Relaxed surfaces of La3GaTe2 (Fddd)

Miller indices refer to the conventional cell with roughly a = 9.2 Å, b = 12.9 Å, c = 27.1 Å. A slab's termination, or an adsorbate's site, needn't be the most stable one. Unless it was free, the lattice is the bulk crystal's, which may come from another functional.

A (010) slab (8 Ga, 24 La and 16 Te atoms), relaxed in r2SCAN+rVV10:
48
Lattice="9.1478 0 0 -4.5739 13.5376 0 0 0 25.483" pbc="T T F"
Te -1.115 10.102 7.748
Te 3.402 10.205 7.748
Te 7.993 1.183 7.817
Te -1.132 5.585 7.817
Ga 3.461 1.115 8.038
La 1.303 3.384 7.978
La 5.558 3.385 7.978
Ga 3.4 5.654 8.038
La 1.244 7.79 8.01
La 1.043 12.516 8.01
La 5.647 7.824 8.162
La -3.36 12.482 8.162
La 3.336 1.046 11.034
La 3.525 5.723 11.034
Te 5.728 3.305 11.143
Te 1.133 3.463 11.143
La -1.318 10.149 11.109
La 3.605 10.158 11.109
La 8.094 1.045 11.215
La -1.233 5.724 11.215
Ga 5.739 7.909 11.162
Te 1.143 7.97 11.165
Te 1.144 12.336 11.165
Ga -3.452 12.398 11.162
Ga 8.026 1.14 14.321
Te 3.43 1.201 14.318
Ga -1.165 5.629 14.321
Te 3.431 5.567 14.318
La 5.807 7.814 14.268
Te 3.441 10.074 14.34
Te -1.154 10.232 14.34
La -3.52 12.492 14.268
La 0.969 3.38 14.374
La 5.892 3.389 14.374
La 1.049 7.815 14.449
La 1.238 12.492 14.449
La 7.934 1.056 17.321
La -1.073 5.713 17.321
Ga 1.174 7.883 17.445
Ga 1.113 12.423 17.445
La 3.531 1.022 17.473
La 3.33 5.747 17.473
La -0.984 10.152 17.505
La 3.271 10.154 17.505
Te 1.172 3.333 17.735
Te 5.689 3.436 17.735
Te 5.706 7.952 17.666
Te -3.419 12.354 17.666

A (010) slab with La6Te4 beyond the crystal's formula (14 Ga, 48 La and 32 Te atoms), relaxed in r2SCAN+rVV10:
94
Lattice="14.2894 0 0 5.8562 17.333 0 0 0 25.483" pbc="T T F"
Te 4.356 2.125 7.736
Te 7.234 10.796 7.749
Te 8.659 15.204 7.743
Te 8.635 0.685 7.817
Te 5.739 6.541 7.769
Te 15.763 8.02 7.789
Te 11.576 9.379 7.82
Te 18.662 16.61 7.794
La 1.375 0.855 8.027
La 11.502 2.307 7.97
Ga 14.319 3.582 7.992
Ga 10.054 5.092 8.006
La 12.877 6.367 7.971
La 8.726 7.821 8.031
La 14.352 11.017 8.028
Ga 13.028 13.74 7.995
La 15.724 15.063 8.038
La 11.63 16.49 8.027
La 4.365 9.385 8.116
La 7.274 3.654 8.166
La 2.811 5.006 8.17
La 10.192 12.324 8.182
La 5.805 13.717 8.219
La 14.427 3.685 11
La 9.935 4.988 11.021
La 12.846 13.66 11.027
Te 11.523 2.128 11.128
La 4.359 2.335 11.103
La 5.709 6.325 11.138
Te 12.839 6.542 11.124
Te 14.46 10.808 11.15
La 7.296 10.998 11.129
La 17.387 12.358 11.061
Ga 5.797 13.721 11.138
La 8.639 15.005 11.107
Te 1.498 0.702 11.176
La 8.528 0.838 11.207
Ga 7.161 3.591 11.166
Ga 2.907 5.078 11.163
La 15.83 7.83 11.207
Te 8.569 7.964 11.184
Te 4.427 9.37 11.217
La 11.452 9.5 11.217
Ga 10.078 12.272 11.16
Te 15.769 15.196 11.158
La 18.765 16.498 11.2
Te 11.494 16.639 11.174
Ga 8.604 0.727 14.323
Te 4.221 2.192 14.333
La 7.229 3.5 14.266
Te 14.254 3.63 14.266
Te 10.112 5.035 14.299
La 2.851 5.17 14.276
La 12.973 6.675 14.345
Ga 15.775 7.922 14.32
Ga 11.52 9.409 14.317
La 10.154 12.162 14.276
Te 17.184 12.298 14.307
Te 13.044 13.693 14.309
La 5.773 13.835 14.283
Te 8.769 15.137 14.324
Ga 18.741 16.612 14.345
La 1.295 0.642 14.421
La 11.386 2.002 14.354
Te 5.842 6.458 14.359
La 14.323 10.664 14.38
Te 7.159 10.872 14.355
La 15.899 15.327 14.376
La 8.747 8.011 14.462
La 4.254 9.315 14.483
La 11.691 16.673 14.456
La 8.489 0.676 17.301
La 15.87 7.994 17.313
La 11.408 9.346 17.317
La 18.733 16.616 17.264
La 14.317 3.615 17.367
La 8.814 15.27 17.445
La 4.329 1.983 17.455
La 9.956 5.178 17.452
La 5.804 6.633 17.512
Ga 8.628 7.907 17.477
Ga 4.363 9.418 17.491
La 7.179 10.693 17.513
La 17.306 12.145 17.456
La 12.908 13.842 17.456
Ga 11.51 16.593 17.488
Te 11.447 2.204 17.734
Te 7.106 3.621 17.663
Te 2.918 4.979 17.694
Te 12.942 6.459 17.714
Te 14.326 10.874 17.747
Te 10.046 12.314 17.666
Te 5.876 13.723 17.689
Te 15.878 15.129 17.74

A (010) slab with La6Te4 beyond the crystal's formula (6 Ga, 24 La and 16 Te atoms), relaxed in r2SCAN+rVV10:
46
Lattice="9.1478 0 0 -4.5739 13.5376 0 0 0 25.483" pbc="T T F"
Te 5.746 3.407 7.738
Te 1.116 3.356 7.762
Te 5.71 7.975 7.827
Te -3.472 12.377 7.776
La -1.061 5.758 8.04
Ga 1.102 7.958 7.98
La -1.024 10.095 8.043
La 3.266 10.088 8.024
La 7.998 1.133 8.132
La 3.441 1.111 8.231
La 3.358 5.719 8.18
La 1.245 7.801 11.024
La 1.02 12.52 11.032
Ga 3.439 1.103 11.147
La 1.322 3.384 11.123
La 5.543 3.386 11.113
Te 3.433 10.246 11.141
Te 8.006 1.192 11.226
Te -1.144 5.568 11.185
Ga 3.449 5.629 11.157
La 5.627 7.806 11.215
Te -1.152 10.072 11.151
La -3.335 12.502 11.195
La 3.335 1.035 14.288
Te 5.715 3.291 14.342
Te 1.152 3.465 14.332
La 3.52 5.731 14.268
Ga 5.699 7.908 14.326
Te 1.144 7.97 14.298
Te 1.142 12.346 14.257
Ga -3.439 12.434 14.336
La -1.322 10.154 14.36
La 3.605 10.151 14.37
La 8.128 1.018 14.451
La -1.245 5.736 14.459
La 5.79 7.819 17.303
La -3.441 12.427 17.252
La 1.024 3.443 17.44
La 1.061 7.78 17.443
La 1.149 12.404 17.351
La 5.882 3.45 17.459
Ga -1.102 5.579 17.503
Te 3.472 1.161 17.707
Te 3.438 5.563 17.656
Te 3.402 10.131 17.745
Te -1.116 10.182 17.721

A (010) slab with La6Te4 beyond the crystal's formula (14 Ga, 48 La and 32 Te atoms), relaxed in r2SCAN+rVV10:
94
Lattice="14.2894 0 0 -5.8562 17.333 0 0 0 25.483" pbc="T T F"
Te 3.536 0.033 7.747
Te 0.612 8.703 7.742
Te 2.193 4.354 7.758
Te 6.475 5.825 7.818
Te -0.752 13.036 7.754
Te 3.54 14.478 7.815
Te 10.627 7.258 7.866
Te 7.74 15.896 7.863
La 10.7 0.177 7.988
La 0.589 1.541 8.018
La 5.149 2.86 8.025
Ga 12.172 2.898 8.047
La 9.333 4.21 7.999
La 7.756 8.874 8.018
La -2.331 10.218 8.03
La 2.219 11.517 8.008
La 6.411 12.882 8.014
Ga 7.862 1.497 8.053
Ga 4.937 10.168 8.055
Ga 9.286 11.636 8.098
La -0.786 5.704 8.164
La 3.594 7.341 8.179
La 0.661 16.014 8.163
La -3.698 14.38 8.281
La 7.82 1.34 11.039
La 12.181 3.002 11.039
La 4.878 10.005 11.048
La 9.223 11.629 11.028
Te 10.804 0.013 11.148
La 2.071 4.511 11.108
La 0.708 8.501 11.101
La -0.797 13.177 11.08
La -2.154 17.205 11.089
Te 0.799 1.445 11.167
Te 4.917 2.873 11.178
Te 9.191 4.34 11.172
Ga -0.784 5.816 11.192
La 6.289 5.846 11.221
La 10.815 7.146 11.188
Ga 3.52 7.206 11.177
Te 7.898 8.682 11.187
Te -2.157 10.148 11.178
Te 1.986 11.536 11.161
Te 6.275 12.996 11.163
La 3.366 14.5 11.211
Ga 0.545 15.854 11.155
La 7.803 15.85 11.264
La -0.834 5.816 14.219
Te 7.908 1.46 14.305
Te 12.026 2.888 14.316
Te 2.022 4.32 14.335
Ga 6.424 5.812 14.328
La 3.603 7.166 14.272
Te 0.694 8.67 14.32
Te 4.983 10.13 14.322
Te 9.127 11.518 14.305
Te -0.929 12.984 14.295
La -3.846 14.521 14.295
Ga 3.449 14.46 14.306
La 0.68 15.82 14.262
Ga 7.753 15.85 14.291
Te -2.222 17.326 14.311
La 0.644 1.332 14.444
La 5.006 2.993 14.444
La 9.123 4.461 14.394
La 7.766 8.489 14.403
La 2.091 11.661 14.435
La 6.261 13.165 14.382
La 4.898 17.155 14.375
La -2.253 10.037 14.455
La 10.667 7.286 17.202
La 6.308 5.652 17.32
La 3.376 14.325 17.304
La 7.756 15.962 17.319
Ga 0.653 1.435 17.436
Ga 4.963 2.836 17.43
Ga -2.317 10.031 17.385
Ga 2.032 11.499 17.428
La 3.493 0.123 17.483
La 7.677 1.473 17.457
La 12.236 2.792 17.464
La 2.125 4.156 17.495
La 0.558 8.784 17.469
La 4.75 10.149 17.475
La 9.301 11.448 17.453
La -0.787 12.793 17.465
Te -0.771 5.771 17.62
Te -3.658 14.408 17.617
Te 9.289 4.3 17.736
Te 3.429 7.188 17.668
Te 7.721 8.631 17.729
Te 6.357 12.963 17.741
Te 0.494 15.841 17.665
Te 4.776 17.312 17.725

A (010) slab with La12Te8 beyond the crystal's formula (12 Ga, 48 La and 32 Te atoms), relaxed in r2SCAN+rVV10:
92
Lattice="14.2894 0 0 -5.8562 17.333 0 0 0 25.483" pbc="T T F"
Te 2.154 4.339 7.744
Te -0.756 13.035 7.749
Te 3.553 0.04 7.754
Te 6.478 5.828 7.828
Te 0.607 8.7 7.761
Te 3.544 14.498 7.821
Te 7.735 15.949 7.817
Te 10.638 7.227 7.853
La 10.626 0.149 8.038
Ga 7.909 1.518 8
La 7.763 8.879 8.014
La -2.331 10.222 8.044
Ga 4.941 10.174 8.036
La 2.211 11.527 8.026
La 6.413 12.908 8.014
La 0.728 1.474 8.134
La 5.139 2.871 8.056
La 9.244 4.204 8.057
Ga 9.282 11.641 8.085
La -0.745 5.784 8.243
La 3.592 7.346 8.19
La 0.651 16.001 8.177
La -3.696 14.393 8.303
La 7.807 1.328 11.027
La 12.201 3.034 11.049
La 4.879 10.006 11.043
La 9.218 11.636 11.022
La 2.073 4.502 11.115
La 0.719 8.506 11.122
La -0.801 13.168 11.083
La -2.184 17.199 11.094
Te 10.812 0.027 11.151
Te 0.786 1.454 11.221
Te 4.918 2.867 11.197
Te 9.196 4.329 11.177
Ga -0.796 5.781 11.179
La 6.292 5.841 11.222
La 10.812 7.149 11.192
Ga 3.517 7.201 11.176
Te 7.896 8.681 11.181
Te -2.159 10.144 11.189
Te 1.988 11.539 11.174
Te 6.27 13.004 11.154
La 3.358 14.503 11.207
Ga 0.542 15.856 11.151
La 7.816 15.851 11.224
Te 3.63 0.004 14.306
Te 7.907 1.466 14.286
Te 12.039 2.879 14.262
Te 2.013 4.306 14.332
La -0.847 5.815 14.259
Ga 6.428 5.81 14.332
La 3.611 7.163 14.276
Te 0.699 8.662 14.329
Te 4.981 10.127 14.309
Te 9.129 11.522 14.294
Te -0.927 12.985 14.302
La -3.843 14.518 14.291
Ga 3.452 14.465 14.307
La 0.677 15.825 14.261
Ga 7.766 15.885 14.304
La 0.624 1.299 14.434
La 9.153 4.468 14.389
La 7.771 8.499 14.4
La 2.09 11.66 14.44
La 6.25 13.161 14.361
La 4.896 17.164 14.368
La 5.019 3.006 14.456
La -2.249 10.03 14.461
La 10.665 7.273 17.18
La 7.714 15.882 17.24
La 12.098 2.859 17.349
La 6.318 5.665 17.306
La 3.377 14.321 17.293
La 3.582 0.129 17.426
La 7.687 1.463 17.427
La 2.199 4.184 17.445
Ga -2.313 10.025 17.398
La 9.3 11.444 17.439
Ga 2.028 11.492 17.447
Ga 4.917 2.816 17.483
La 0.556 8.758 17.469
La 4.758 10.139 17.457
La -0.794 12.787 17.469
Te -3.669 14.44 17.63
Te 9.273 4.293 17.729
Te -0.766 5.717 17.666
Te 3.425 7.168 17.662
Te 7.725 8.631 17.734
Te 6.362 12.967 17.722
Te 0.491 15.838 17.654
Te 4.815 17.327 17.739

A (010) slab with La18Te12 beyond the crystal's formula (10 Ga, 48 La and 32 Te atoms), relaxed in r2SCAN+rVV10:
90
Lattice="14.2894 0 0 5.8562 17.333 0 0 0 25.483" pbc="T T F"
Te 4.299 2.143 7.735
Te 7.245 10.799 7.74
Te 8.707 15.196 7.737
Te 8.627 0.663 7.821
Te 5.737 6.529 7.762
Te 15.752 8.001 7.801
Te 11.582 9.385 7.801
Te 18.676 16.658 7.782
La 11.419 2.337 8.041
Ga 10.108 5.071 7.977
La 12.804 6.389 8.045
La 8.705 7.826 8.048
La 1.425 0.706 8.148
La 4.379 9.396 8.15
La 14.395 10.873 8.136
La 15.884 15.139 8.145
La 11.567 16.625 8.147
La 7.255 3.647 8.19
La 2.869 5.053 8.224
La 10.114 12.288 8.217
La 5.82 13.729 8.232
La 14.455 3.688 11.025
La 9.92 4.987 11.032
La 17.393 12.362 11.023
La 12.831 13.647 11.026
La 4.365 2.331 11.1
Ga 2.868 5.057 11.142
La 5.71 6.325 11.124
La 7.288 11.004 11.111
Ga 10.125 12.283 11.133
Ga 5.81 13.723 11.15
La 8.632 15.009 11.1
Te 1.495 0.707 11.239
La 8.518 0.84 11.218
Te 11.532 2.129 11.154
Ga 7.162 3.596 11.166
Te 12.838 6.535 11.151
La 15.843 7.827 11.208
Te 8.567 7.971 11.187
Te 4.425 9.365 11.24
La 11.448 9.508 11.205
Te 14.465 10.803 11.191
Te 15.759 15.205 11.198
La 18.777 16.493 11.195
Te 11.504 16.629 11.236
Te 14.256 3.635 14.243
Te 17.187 12.292 14.244
Te 13.034 13.703 14.247
Ga 8.557 0.717 14.35
Te 4.217 2.197 14.292
La 7.234 3.492 14.278
Te 10.114 5.029 14.296
La 2.838 5.173 14.275
Te 5.844 6.465 14.332
Ga 15.813 7.942 14.341
Ga 11.519 9.404 14.317
Te 7.149 10.87 14.329
La 10.163 12.16 14.265
La 5.761 13.84 14.288
Te 8.779 15.127 14.285
Ga 18.728 16.61 14.333
La 11.394 1.996 14.372
La 12.972 6.675 14.359
La 14.316 10.668 14.383
La 15.906 15.324 14.383
La 1.288 0.637 14.46
La 8.762 8.013 14.451
La 4.227 9.312 14.458
La 11.707 16.686 14.456
La 8.568 0.712 17.266
La 4.287 2.127 17.347
La 14.302 3.603 17.333
La 15.812 7.947 17.259
La 11.426 9.353 17.293
La 17.257 12.294 17.335
La 12.971 13.708 17.336
La 8.654 15.194 17.338
La 18.718 16.604 17.251
La 9.976 5.174 17.435
La 5.878 6.611 17.438
La 7.263 10.663 17.442
Ga 8.574 7.929 17.506
Te 11.436 2.201 17.743
Te 7.1 3.615 17.682
Te 2.929 4.999 17.682
Te 12.945 6.471 17.721
Te 14.382 10.857 17.748
Te 10.054 12.336 17.662
Te 5.862 13.675 17.701
Te 15.831 15.137 17.746

A (103) slab (16 Ga, 48 La and 32 Te atoms), relaxed in r2SCAN+rVV10:
96
Lattice="12.8568 0 0 0 19.2757 0 0 0 25.5039" pbc="T T F"
Te 11.229 4.615 7.727
Te 8.056 14.253 7.727
Te 4.819 4.676 7.821
Te 1.63 7.845 7.769
Te 1.609 14.313 7.821
Te 4.798 17.483 7.769
Te 7.995 1.503 7.859
Te 11.291 11.141 7.859
La 11.328 1.332 7.982
Ga 1.6 1.421 8.041
La 4.654 1.433 8.016
La 8.031 4.804 8.019
La 4.936 7.967 8.023
La 7.957 10.97 7.982
La 1.774 11.071 8.016
Ga 4.829 11.059 8.041
La 11.254 14.441 8.019
La 1.493 17.605 8.023
Ga 8.042 7.865 8.063
Ga 11.243 17.503 8.063
La 1.59 4.557 8.17
La 11.169 7.872 8.167
La 4.839 14.194 8.17
La 8.116 17.509 8.167
La 1.58 1.556 11.04
La 4.848 11.194 11.04
Te 4.802 1.379 11.143
Te 8.024 4.577 11.147
La 11.351 4.76 11.115
La 1.515 7.735 11.108
La 8.167 7.851 11.054
Te 1.626 11.017 11.143
Te 11.261 14.215 11.147
La 7.934 14.398 11.115
La 4.914 17.373 11.108
La 11.118 17.488 11.054
La 8.012 1.297 11.231
Te 11.223 1.487 11.177
Ga 1.6 4.677 11.181
La 4.701 4.652 11.233
Ga 11.279 7.843 11.16
Te 4.831 7.898 11.204
La 11.273 10.935 11.231
Te 8.062 11.125 11.177
La 1.727 14.29 11.233
Ga 4.828 14.315 11.181
Te 1.597 17.536 11.204
Ga 8.006 17.481 11.16
Te 1.597 1.35 14.3
Ga 8.006 1.404 14.344
La 1.727 4.596 14.271
Ga 4.828 4.571 14.323
Te 8.062 7.76 14.326
La 11.273 7.951 14.273
Te 4.831 10.988 14.3
Ga 11.279 11.042 14.344
Ga 1.6 14.208 14.323
La 4.701 14.233 14.271
Te 11.223 17.398 14.326
La 8.012 17.588 14.273
La 11.118 1.397 14.45
La 4.914 1.512 14.396
La 7.934 4.487 14.389
Te 11.261 4.67 14.357
Te 1.626 7.868 14.361
La 8.167 11.035 14.45
La 1.515 11.15 14.396
La 11.351 14.125 14.389
Te 8.024 14.308 14.357
Te 4.802 17.506 14.361
La 4.848 7.691 14.464
La 1.58 17.329 14.464
La 8.116 1.376 17.336
La 4.839 4.691 17.334
La 11.169 11.014 17.336
La 1.59 14.329 17.334
Ga 11.243 1.383 17.441
Ga 8.042 11.02 17.441
La 1.493 1.281 17.481
La 11.254 4.444 17.485
La 1.774 7.815 17.488
Ga 4.829 7.826 17.463
La 7.957 7.915 17.522
La 4.936 10.918 17.481
La 8.031 14.082 17.485
Ga 1.6 17.464 17.463
La 4.654 17.452 17.488
La 11.328 17.553 17.522
Te 11.291 7.744 17.645
Te 7.995 17.382 17.645
Te 4.798 1.402 17.735
Te 1.609 4.572 17.683
Te 1.63 11.04 17.735
Te 4.819 14.21 17.683
Te 8.056 4.633 17.777
Te 11.229 14.27 17.777

A (113) slab (8 Ga, 24 La and 16 Te atoms), relaxed in r2SCAN+rVV10:
48
Lattice="7.8895 0 0 -0.0655 17.5576 0 0 0 25.8054" pbc="T T F"
Te 5.8 14.672 7.738
Te 3.31 3.062 7.761
La 1.845 5.984 8.029
Ga 0.588 8.759 7.982
La 7.331 11.77 8.1
La 4.344 17.554 8.053
Te 7.195 4.719 9.207
Te 4.667 10.692 9.272
La 6.122 7.801 9.355
Ga 2.05 16.517 9.439
La 0.905 1.837 9.55
La 3.264 13.658 9.485
La 1.933 9.579 10.574
La 7.34 15.25 10.61
Te 6.004 0.644 10.683
Te 3.356 6.602 10.717
Ga 0.69 12.439 10.698
La 4.575 3.582 10.839
La 3.185 17.17 12.136
La 0.675 5.224 12.213
Te 7.344 8.273 12.212
La 6.107 11.297 12.231
Ga 2.039 2.487 12.254
Te 4.637 14.202 12.297
Te 3.318 9.993 13.509
La 7.346 1.413 13.593
Ga 5.982 4.15 13.551
La 1.848 12.898 13.574
Te 0.611 15.922 13.593
La 4.77 7.025 13.669
La 3.446 3.055 14.967
Te 4.664 0.035 15.088
Te 2.016 5.993 15.123
Ga 7.265 11.756 15.108
La 0.615 8.945 15.196
La 6.022 14.616 15.232
La 7.116 4.8 16.256
La 4.691 10.537 16.321
Ga 5.905 7.678 16.367
La 1.833 16.394 16.45
Te 3.288 13.503 16.533
Te 0.825 1.918 16.598
La 0.624 12.424 17.705
La 6.175 0.653 17.776
La 3.611 6.641 17.753
Ga 7.367 15.436 17.823
Te 4.711 3.575 18.045
Te 2.155 9.522 18.067

A (102) slab (12 Ga, 36 La and 24 Te atoms), relaxed in r2SCAN+rVV10:
72
Lattice="12.8568 0 0 6.4284 16.3386 0 0 0 26.4581" pbc="T T F"
Te 14.489 14.562 7.668
Ga 7.943 14.441 7.928
La 17.778 14.463 7.936
La 11.168 14.583 8.069
Te 11.235 11.429 8.324
Te 4.813 11.422 8.407
La 8.032 11.606 8.586
La 14.448 11.495 8.756
Te 8.003 8.422 9.107
La 11.34 8.323 9.286
La 4.664 8.383 9.319
Ga 14.468 8.45 9.328
Te 4.803 5.215 9.654
La 14.339 5.44 9.822
La 8.122 5.33 10.022
Ga 11.244 5.349 9.98
Te 8.075 2.11 10.206
Te 1.605 2.229 10.252
La 11.266 2.382 10.413
La 4.844 2.084 10.565
La 8.168 15.33 10.823
La 14.376 15.225 10.884
Ga 11.27 15.339 10.91
Te 17.693 15.429 10.927
La 11.353 12.31 11.608
Te 8.027 12.134 11.682
Ga 14.458 12.247 11.695
La 17.562 12.207 11.751
La 14.44 9.173 12.241
Te 4.806 9.009 12.39
Te 11.225 9.131 12.388
La 8.013 8.938 12.46
La 11.119 5.9 12.907
Te 14.453 5.97 12.946
La 4.917 5.793 12.959
Ga 7.989 5.905 12.979
Te 11.261 2.686 13.512
Ga 4.867 2.751 13.479
La 7.94 2.863 13.499
La 1.738 2.756 13.551
La 11.272 16.057 13.998
Te 8.061 15.864 14.07
Te 14.479 15.986 14.069
La 17.702 15.822 14.217
La 14.58 12.788 14.707
Ga 17.684 12.748 14.763
Te 11.258 12.86 14.776
La 7.932 12.685 14.851
Te 14.449 9.565 15.531
Ga 8.015 9.656 15.548
La 11.117 9.664 15.636
La 4.909 9.769 15.574
La 8.013 6.572 15.893
La 14.448 6.274 16.045
Te 11.252 6.427 16.206
Te 4.782 6.546 16.252
La 4.735 3.326 16.436
Ga 1.613 3.307 16.478
La 11.374 3.216 16.637
Te 8.054 3.441 16.804
Ga 11.246 0.206 17.13
La 8.193 0.273 17.139
La 1.517 0.333 17.172
Te 4.854 0.234 17.351
La 17.694 13.499 17.702
La 11.253 13.389 17.872
Te 8.05 13.566 18.134
Te 14.472 13.573 18.051
La 8.118 10.411 18.389
La 14.364 10.532 18.522
Ga 11.342 10.553 18.53
Te 4.796 10.432 18.791

A (115) slab (12 Ga, 36 La and 24 Te atoms), relaxed in r2SCAN+rVV10 with the first 34 atoms held:
72
Lattice="7.8895 0 0 2.5207 23.0325 0 0 0 30.1657" pbc="T T F"
Te 5.917 11.23 12.007
La 7.14 22.739 12.201
La 5.791 18.554 12.353
Te 4.624 6.973 12.489
La 4.466 14.061 12.728
Te 3.331 2.632 12.854
La 3.173 9.815 13.224
Ga 4.559 21.288 13.17
La 1.911 5.53 13.448
Te 3.265 16.982 13.584
La 0.674 0.938 13.895
Ga 1.972 12.592 13.881
Ga 8.569 8.264 14.265
La 9.867 19.918 14.251
Te 7.276 3.874 14.563
La 8.63 15.326 14.698
La 7.368 11.041 14.922
Ga 8.503 22.6 14.976
Te 7.21 18.224 15.293
La 6.075 6.794 15.418
Te 5.917 13.882 15.658
La 4.75 2.302 15.793
La 5.922 21.149 15.946
Te 4.624 9.626 16.139
Te 3.331 5.2 16.388
La 4.553 16.709 16.582
La 3.205 12.524 16.734
Te 2.038 0.943 16.87
La 1.88 8.031 17.109
Te 3.265 19.634 17.235
La 0.587 3.785 17.605
Ga 1.972 15.258 17.551
La 9.736 22.532 17.829
Te 8.569 10.952 17.965
La 6.977 5.802 8.068
Te 5.816 8.687 8.406
Ga 4.451 4.418 8.944
La 5.403 15.881 8.974
La 4.46 11.484 9.269
La 3.234 7.018 9.623
Ga 4.422 18.561 9.659
Ga 3.298 14.139 9.914
La 1.956 3.017 10
Te 1.925 9.949 10.087
La 3.284 21.298 10.493
Ga 0.636 5.596 10.554
La 2.117 17.046 10.595
Te 7.281 1.164 10.806
La 8.7 12.81 11.145
Te 8.482 19.918 11.193
La 7.325 8.343 11.407
La 5.96 4.123 11.551
Te 7.19 15.649 11.642
Ga 7.292 6.619 18.316
La 8.517 17.946 18.432
La 7.274 13.879 18.541
Ga 5.971 2.214 18.688
La 5.947 9.332 18.942
Te 7.193 20.873 19.041
Ga 5.87 16.597 19.217
La 4.847 5.071 19.422
La 3.486 0.746 19.614
Te 4.737 12.235 19.702
Te 3.332 7.892 20.093
La 4.554 19.309 20.096
La 3.437 15.144 20.194
Te 2.166 3.542 20.533
Te 3.394 22.287 20.807
La 0.707 6.312 20.934
La 7.353 2.105 21.274
Te 2.116 17.769 21.285
Te 6.248 4.814 22.36

A (011) slab (8 Ga, 24 La and 16 Te atoms), relaxed in r2SCAN+rVV10 with the first 20 atoms held:
48
Lattice="9.1478 0 0 0 14.9864 0 0 0 27.0729" pbc="T T F"
La 3.269 1.589 11.636
La 8.166 1.589 11.636
La 1.305 9.082 11.636
La 5.556 9.082 11.636
Ga 1.143 3.637 12.608
Te 5.717 3.562 12.573
Ga 3.43 11.131 12.608
Te 8.004 11.055 12.573
La 3.355 5.635 13.446
La 1.219 13.128 13.446
La 8.08 5.549 13.627
La 5.642 13.042 13.627
Te 8.004 0.145 14.508
Te 5.717 7.638 14.508
Te 3.43 0.275 14.57
Te 1.143 7.768 14.57
La 1.068 2.364 15.451
La 3.506 9.857 15.451
La 5.793 2.278 15.632
La 7.929 9.771 15.632
La 1.125 1.089 8.152
La 3.448 8.582 8.152
Te 3.454 3.022 8.595
Te 8.005 3.107 8.634
Te 1.12 10.515 8.595
Te 5.717 10.601 8.634
La 5.642 5.049 9.803
La 8.08 12.543 9.803
La 1.199 5.003 9.946
La 3.375 12.496 9.946
Ga 3.464 7.028 10.565
Ga 1.11 14.521 10.565
Te 7.98 7.079 10.673
Te 5.742 14.573 10.673
Te 3.393 4.329 16.503
Ga 8.018 4.282 16.515
Te 1.18 11.822 16.503
Ga 5.704 11.775 16.515
La 5.769 6.282 17.345
La 7.953 13.775 17.345
La 1.039 6.334 17.394
La 3.535 13.827 17.394
Ga 5.862 0.658 18.231
Ga 7.859 8.151 18.231
Te 1.174 0.797 18.415
Te 3.4 8.29 18.415
La 7.946 2.697 18.988
La 5.775 10.19 18.988

A (212) slab (20 Ga, 60 La and 40 Te atoms), relaxed in r2SCAN+rVV10:
120
Lattice="14.2894 0 0 2.9281 27.1348 0 0 0 26.8886" pbc="T T F"
Te 10.08 1.017 7.794
Te 9.944 24.731 8.092
La 4.082 14.303 8.262
La 1.289 11.148 8.407
La 13.021 7.612 8.81
Te 4.176 17.404 8.857
La 10.04 3.779 9.149
La 7.33 0.546 9.167
Te 0.331 0.53 9.269
La 8.269 13.904 9.438
Ga 15.704 13.932 9.379
La 7.198 24.573 9.359
Te 9.967 7.011 9.589
Ga 12.927 10.472 9.578
La 5.692 10.702 9.597
Te 14.258 23.979 9.562
Te 11.303 20.333 9.907
La 4.238 20.329 10.041
La 2.859 6.941 10.061
Te 8.495 16.88 10.18
Ga 7.22 3.492 10.286
La 15.637 16.805 10.342
La 14.259 3.428 10.354
La 14.612 27.007 10.388
Te 4.328 0.256 10.528
Ga 5.667 13.427 10.606
La 12.955 13.404 10.622
Ga 6.604 22.033 10.661
La 11.39 23.405 10.701
La 10.15 9.995 10.779
Te 4.219 23.513 10.761
Te 2.902 9.981 10.873
Ga 14.43 6.449 11.099
La 7.103 6.398 11.177
La 8.524 19.949 11.191
Te 15.684 19.973 11.256
Ga 11.615 2.983 11.563
La 4.474 3.229 11.571
Te 12.707 16.486 11.559
La 5.672 16.337 11.685
Te 11.547 26.551 11.839
La 2.85 13.029 11.926
Te 9.989 12.983 11.91
La 14.261 9.45 12.136
Te 7.199 9.524 12.126
Ga 8.339 23.214 12.063
La 4.35 26.547 12.052
La 15.55 23.164 12.275
La 11.616 5.923 12.438
Ga 4.337 6.135 12.495
La 12.771 19.645 12.625
La 8.728 2.55 12.699
Te 5.532 19.396 12.715
Te 1.555 2.52 12.942
Te 2.695 16.019 13.066
La 9.806 15.981 13.052
La 8.613 26.105 13.222
La 7.028 12.601 13.288
Ga 15.873 26.129 13.263
Te 14.271 12.541 13.358
Te 11.38 9.058 13.531
La 4.334 8.998 13.601
Ga 12.706 22.605 13.625
La 5.676 22.629 13.666
La 1.556 5.618 13.837
Te 8.666 5.58 13.823
Te 9.807 19.078 13.947
Te 5.83 2.203 14.173
La 2.633 19.049 14.19
La 12.879 1.954 14.264
Ga 7.024 15.464 14.394
La 14.035 15.676 14.451
La 13.029 25.57 14.614
Te 4.163 12.075 14.762
La 11.39 12.149 14.753
La 9.939 22.187 14.836
Ga 5.95 25.52 14.826
Te 1.372 8.616 14.979
La 8.511 8.57 14.963
Te 2.743 22.182 15.05
La 5.689 5.262 15.203
Te 12.943 5.113 15.329
La 6.887 18.37 15.317
Ga 14.036 18.616 15.326
Te 9.966 1.626 15.633
La 2.837 1.65 15.698
La 4.258 15.201 15.712
Ga 11.22 15.149 15.789
Te 8.459 11.618 16.015
La 15.501 11.604 16.11
Te 10.07 25.221 16.127
La 2.9 25.329 16.188
Ga 7.685 26.7 16.227
Ga 5.694 8.172 16.283
La 12.696 8.195 16.267
Te 7.033 21.343 16.361
La 10.014 4.794 16.547
La 11.391 18.17 16.534
La 13.967 21.727 16.501
Ga 4.141 18.107 16.602
Te 2.867 4.719 16.708
La 7.123 1.27 16.848
La 8.502 14.657 16.828
Te 14.347 1.266 16.982
La 5.67 10.897 17.292
Ga 12.723 11.127 17.311
Te 15.684 14.588 17.3
Te 14.321 24.755 17.327
La 3.093 7.695 17.451
Ga 9.947 7.667 17.509
La 7.092 24.161 17.53
Te 11.031 21.069 17.619
La 15.611 17.819 17.74
La 4.031 21.052 17.722
Te 7.186 4.195 18.031
La 12.63 13.987 18.078
La 10.073 10.45 18.482
La 7.279 7.296 18.626
Te 4.345 24.003 18.797
Te 15.571 20.582 19.095
